Relaxed surfaces of Pb2Ir2O7 (Fd-3m)

Miller indices refer to the conventional cell with roughly a = 10.3 Å. A slab's termination, or an adsorbate's site, needn't be the most stable one. Unless it was free, the lattice is the bulk crystal's, which may come from another functional.

A (210) slab (20 Ir, 70 O and 20 Pb atoms), relaxed in r2SCAN with the first 42 atoms held:
110
Lattice="10.2736 0 0 -5.1368 11.4862 0 0 0 25.6962" pbc="T T F"
O -1.754 5.169 10.866
O 1.284 5.169 10.866
O 4.322 5.169 10.866
O -1.284 11.332 11.076
O 1.284 10.702 11.286
Pb 0 3.446 11.44
Ir 5.137 3.446 11.44
Pb -2.568 9.189 11.44
Ir 2.568 9.189 11.44
O 3.853 7.676 11.595
O 6.421 7.046 11.804
O 1.754 1.723 12.014
O 5.951 1.723 12.014
O 8.989 1.723 12.014
O 1.284 7.886 12.224
O -1.284 7.256 12.434
Pb 0 0 12.589
Ir 5.137 0 12.589
Ir -2.568 5.743 12.589
Pb 2.568 5.743 12.589
O 6.421 4.23 12.743
O 3.853 3.6 12.953
O -3.853 9.763 13.163
O -0.815 9.763 13.163
O 3.383 9.763 13.163
O -1.284 4.44 13.373
O 1.284 3.81 13.583
Ir 2.568 2.297 13.737
Pb 7.705 2.297 13.737
Ir 0 8.04 13.737
Pb 5.137 8.04 13.737
O 3.853 0.784 13.892
O 6.421 0.154 14.102
O 0.815 6.317 14.312
O 3.853 6.317 14.312
O 6.89 6.317 14.312
O 1.284 0.994 14.522
O 8.989 0.364 14.732
Ir 0 4.594 14.886
Pb 5.137 4.594 14.886
Pb -2.568 10.338 14.886
Ir 2.568 10.338 14.886
O 0.475 2.521 6.527
O 3.963 3.787 7.249
O 1.183 9.308 7.422
O 7.11 3.726 7.623
Pb -2.812 7.875 7.818
O -3.813 10.287 7.843
Ir 0.072 2.166 8.118
Pb 5.155 2.425 8.141
O 1.332 6.677 8.179
Ir 2.423 8.172 8.22
O 3.741 9.552 8.22
O 6.376 0.735 8.305
O -1.375 5.854 8.362
O 3.481 0.61 8.605
O 9.498 0.588 8.615
O 3.843 6.918 8.81
Pb 2.815 4.804 8.863
Pb -0.056 10.464 8.974
Ir 7.685 4.587 9.123
O 6.508 6.09 9.139
Ir 5.188 10.299 9.115
O -1.214 3.06 9.379
O -1.395 8.624 9.402
O 1.289 2.44 9.53
O 5.997 8.576 9.695
O 1.595 8.638 9.841
O 6.393 3.266 9.953
Pb -0.133 6.785 10.033
O 3.891 2.663 10.119
Pb 7.637 1.066 10.186
Ir 2.631 1.128 10.273
Ir 5.143 6.893 10.319
O -3.847 11.131 10.446
O 3.893 10.47 10.699
O 1.255 8.811 15.04
O -1.34 8.162 15.205
O 3.45 2.864 15.391
O -0.857 2.918 15.486
O 6.476 2.859 15.7
O 3.785 9.004 15.75
Ir 0.031 1.237 16
O 6.359 8.5 15.954
Ir -2.62 6.936 16.053
Pb 2.383 6.927 16.097
O -1.278 5.437 16.222
Pb 5.106 1.097 16.294
O 1.268 4.714 16.433
O 1.726 10.77 16.621
O -4.287 11.044 16.627
O 6.345 5.668 16.823
Ir 2.592 3.373 17.015
O 4.063 4.627 17.006
Pb -0.208 8.964 17.098
Ir 5.042 9.466 17.18
O -1.418 10.831 17.162
O 1.267 2.046 17.327
Pb 7.72 3.417 17.387
O 9.151 1.436 17.59
Ir 4.741 6.205 17.76
O -1.823 7.473 17.769
O 3.76 2.067 17.88
Ir 2.916 11.476 17.882
O 1.118 7.383 17.972
O 6.679 1.269 18.099
Pb -0.328 5.809 18.35
O 4.634 7.895 18.253
Pb 2.405 0.411 18.581
O 3.94 10.207 18.68

A (110) slab (12 Ir, 42 O and 12 Pb atoms), relaxed in r2SCAN:
66
Lattice="7.2645 0 0 0 10.2736 0 0 0 25.3168" pbc="T T F"
Pb 5.448 7.215 7.003
O 3.879 3.851 7.609
O 7.018 3.851 7.609
Ir 5.448 3.022 7.723
O 0.312 6.524 7.736
O 3.32 6.524 7.736
O 5.448 9.055 8.246
O 1.816 1.161 8.803
O 5.448 1.695 9.026
Ir 0.051 5.235 9.022
Ir 3.581 5.235 9.022
O 5.448 5.959 9.014
O 1.816 4.455 9.067
O 1.816 8.508 9.107
Pb 0.083 10.095 9.125
Pb 3.549 10.095 9.125
O 3.981 3.849 10.446
O 6.916 3.849 10.446
O 0.34 6.426 10.54
O 3.293 6.426 10.54
Pb 1.816 2.587 10.624
Ir 5.448 2.552 10.845
Pb 5.448 7.702 10.797
Ir 1.816 7.717 10.857
O 3.963 1.268 11.151
O 6.934 1.268 11.151
O 0.349 8.984 11.229
O 3.283 8.984 11.229
Ir 0.006 0.027 12.658
Ir 3.626 0.027 12.658
O 1.816 0.806 12.658
O 5.448 3.357 12.658
O 1.816 3.722 12.658
Pb 0.013 5.07 12.658
Pb 3.62 5.07 12.658
O 5.448 6.5 12.658
O 1.816 6.853 12.658
O 5.448 9.558 12.658
O 0.349 8.984 14.088
O 3.283 8.984 14.088
O 3.963 1.268 14.166
O 6.934 1.268 14.166
Ir 5.448 2.552 14.472
Ir 1.816 7.717 14.46
Pb 5.448 7.702 14.52
Pb 1.816 2.587 14.693
O 0.34 6.426 14.777
O 3.293 6.426 14.777
O 3.981 3.849 14.871
O 6.916 3.849 14.871
O 1.816 8.508 16.21
Pb 0.083 10.095 16.192
Pb 3.549 10.095 16.192
O 5.448 1.695 16.291
O 1.816 4.455 16.25
Ir 0.051 5.235 16.294
Ir 3.581 5.235 16.294
O 5.448 5.959 16.303
O 1.816 1.161 16.514
O 5.448 9.055 17.071
Ir 5.448 3.022 17.594
O 0.312 6.524 17.581
O 3.32 6.524 17.581
O 3.879 3.851 17.708
O 7.018 3.851 17.708
Pb 5.448 7.215 18.314

A (211) slab (20 Ir, 70 O and 20 Pb atoms), relaxed in r2SCAN with the first 44 atoms held:
110
Lattice="7.2645 0 0 0 17.7943 0 0 0 25.7623" pbc="T T F"
O 1.816 3.436 10.931
O 1.816 16.782 10.931
O 3.964 4.919 11.404
O 6.933 4.919 11.404
O 3.964 9.368 11.404
O 6.933 9.368 11.404
Ir 0 2.966 11.596
Ir 3.632 2.966 11.596
Pb 0 11.863 11.596
Pb 3.632 11.863 11.596
O 0.332 1.012 11.787
O 3.3 1.012 11.787
O 0.332 14.358 11.787
O 3.3 14.358 11.787
O 5.448 2.495 12.261
O 5.448 6.944 12.261
Ir 1.816 0 12.644
Pb 5.448 0 12.644
O 1.816 6.673 12.644
Pb 1.816 8.897 12.644
Ir 5.448 8.897 12.644
O 1.816 11.121 12.644
O 5.448 10.85 13.028
O 5.448 15.299 13.028
O 0.332 3.436 13.501
O 3.3 3.436 13.501
O 0.332 16.782 13.501
O 3.3 16.782 13.501
Pb 0 5.931 13.693
Pb 3.632 5.931 13.693
Ir 0 14.829 13.693
Ir 3.632 14.829 13.693
O 3.964 8.427 13.885
O 6.933 8.427 13.885
O 3.964 12.875 13.885
O 6.933 12.875 13.885
O 1.816 1.012 14.358
O 1.816 14.358 14.358
O 5.448 0.741 14.741
Ir 1.816 2.966 14.741
Pb 5.448 2.966 14.741
O 5.448 5.19 14.741
Pb 1.816 11.863 14.741
Ir 5.448 11.863 14.741
O 3.986 3.352 7.306
O 6.911 3.352 7.306
Pb 3.78 5.893 7.406
Pb 7.116 5.893 7.406
O 0.517 8.19 7.783
O 3.116 8.19 7.783
Pb 5.448 11.462 8.035
O 5.448 0.992 8.14
O 1.816 5.267 8.181
O 1.816 0.651 8.291
Pb 1.816 2.891 8.369
Ir 5.448 2.874 8.455
O 0.3 10.609 8.836
O 3.332 10.609 8.836
O 5.448 4.866 8.88
O 5.448 9.289 9.005
Ir 1.816 11.573 9.264
O 1.816 13.372 9.341
O 0.31 15.486 9.348
O 3.323 15.486 9.348
Pb 0.031 0.023 9.467
Pb 3.601 0.023 9.467
Ir 3.638 8.739 9.455
Ir 7.259 8.739 9.455
O 3.972 2.49 9.726
O 6.925 2.49 9.726
O 3.956 6.82 9.712
O 6.941 6.82 9.712
O 5.448 12.477 9.952
O 1.816 8.341 10.202
Ir 1.816 14.96 10.445
Pb 1.816 5.856 10.486
O 5.448 17.065 10.513
Ir 5.448 5.887 10.593
Pb 5.448 14.798 10.553
O 1.816 4.947 15.068
O 1.816 9.398 15.082
O 3.953 10.828 15.5
O 6.944 10.828 15.5
O 3.799 15.253 15.616
O 7.098 15.253 15.616
Ir 3.69 8.947 15.678
Ir 7.207 8.947 15.678
O 0.288 2.522 15.907
O 3.344 2.522 15.907
O 0.355 6.995 15.936
O 3.277 6.995 15.936
Pb 3.651 17.761 16.108
Pb 7.245 17.761 16.108
Ir 5.448 14.7 16.294
O 5.448 8.623 16.398
O 5.448 12.885 16.479
Ir 1.816 5.893 16.743
O 1.816 12.551 16.681
O 5.448 16.526 16.942
O 1.816 16.913 16.869
Pb 5.448 5.998 16.953
O 5.448 3.49 17.145
Pb 1.816 14.59 17.249
O 0.365 4.96 17.644
O 3.267 4.96 17.644
Ir 0.071 2.988 17.746
Ir 3.561 2.988 17.746
O 4.049 1.234 17.986
O 6.847 1.234 17.986
O 1.816 2.857 18.415
